Relaxed structures: WTe2 on phosphorene

In the stack, the two sheets are strained by up to about 3% to share a cell.

The stack (P40Te28W14), relaxed in r2SCAN+rVV10:
82
Lattice="9.2684 0 0 0 16.317 0 0 0 23.3581" pbc="T T F"
P 4.21 0.001 6.997
P 8.844 0.001 7.009
P 2.741 1.632 6.998
P 7.377 1.633 7.008
P 4.209 3.264 6.986
P 8.845 3.264 7.006
P 2.74 4.895 6.995
P 7.378 4.896 6.996
P 4.208 6.526 6.989
P 8.846 6.527 7
P 2.741 8.157 6.999
P 7.378 8.159 6.99
P 4.209 9.789 7.002
P 8.846 9.79 7
P 2.742 11.421 7.005
P 7.376 11.421 6.997
P 4.21 13.053 7.007
P 8.844 13.053 7.006
P 2.742 14.685 7.005
P 7.376 14.685 7.009
P 0.422 0.005 9.093
P 5.047 0.002 9.081
P 1.899 1.638 9.084
P 6.522 1.634 9.089
P 0.421 3.268 9.09
P 5.047 3.268 9.065
P 1.901 4.9 9.081
P 6.525 4.893 9.072
P 0.418 6.525 9.085
P 5.056 6.527 9.065
P 1.9 8.158 9.085
P 6.535 8.152 9.066
P 0.42 9.785 9.086
P 5.063 9.786 9.081
P 1.897 11.419 9.091
P 6.538 11.417 9.079
P 0.421 13.052 9.092
P 5.057 13.05 9.092
P 1.896 14.687 9.09
P 6.531 14.685 9.093
Te 8.26 1.724 12.746
Te 3.618 9.884 12.748
Te 2.96 13.378 12.746
Te 8.919 14.548 12.747
Te 2.297 0.555 12.753
Te 4.95 2.887 12.761
Te 1.632 4.051 12.76
Te 7.599 5.223 12.751
Te 4.282 6.385 12.755
Te 0.972 7.554 12.761
Te 6.931 8.724 12.758
Te 0.31 11.055 12.754
Te 6.267 12.218 12.761
Te 5.611 15.71 12.762
W 0.305 0.167 14.558
W 6.27 1.334 14.56
W 2.953 2.494 14.559
W 8.909 3.661 14.56
W 5.606 4.831 14.559
W 2.292 5.993 14.56
W 8.247 7.16 14.559
W 4.938 8.328 14.558
W 1.629 9.496 14.558
W 7.588 10.66 14.56
W 4.272 11.822 14.558
W 0.969 12.992 14.557
W 6.931 14.155 14.56
W 3.613 15.316 14.557
Te 2.298 0.558 16.362
Te 8.257 1.724 16.364
Te 4.947 2.891 16.362
Te 1.636 4.055 16.362
Te 7.595 5.222 16.364
Te 4.285 6.387 16.362
Te 0.974 7.554 16.361
Te 6.931 8.719 16.363
Te 3.621 9.884 16.363
Te 0.312 11.052 16.362
Te 6.269 12.215 16.362
Te 2.96 13.381 16.363
Te 8.92 14.546 16.363
Te 5.608 15.711 16.361
